Relaxed crystal structures

CaIrH6 (R3m), relaxed in r2SCAN:
{"group": "R3m", "cell": {"a": 4.939, "c": 12.713}, "sites": [["Ca", "3a", 0, 0, 0], ["Ir", "3a", 0, 0, 0.2424], ["H", "9b", 0.1427, 0.8573, 0.3312], ["H", "9b", 0.1691, 0.8309, 0.8389]]}

Ca2IrH6 (Fm-3m), relaxed in PBEsol:
{"group": "Fm-3m", "cell": {"a": 7.163}, "sites": [["Ca", "8c", 0.25, 0.25, 0.25], ["Ir", "4a", 0, 0, 0], ["H", "24e", 0.2389, 0, 0]]}

CaPtH5 (Immm), relaxed in r2SCAN:
{"group": "Immm", "cell": {"a": 3.796, "b": 4.897, "c": 7.177}, "sites": [["Pt", "2a", 0, 0, 0], ["Ca", "2c", 0.5, 0.5, 0], ["H", "2b", 0, 0.5, 0.5], ["H", "8l", 0, 0.2387, 0.1595]]}
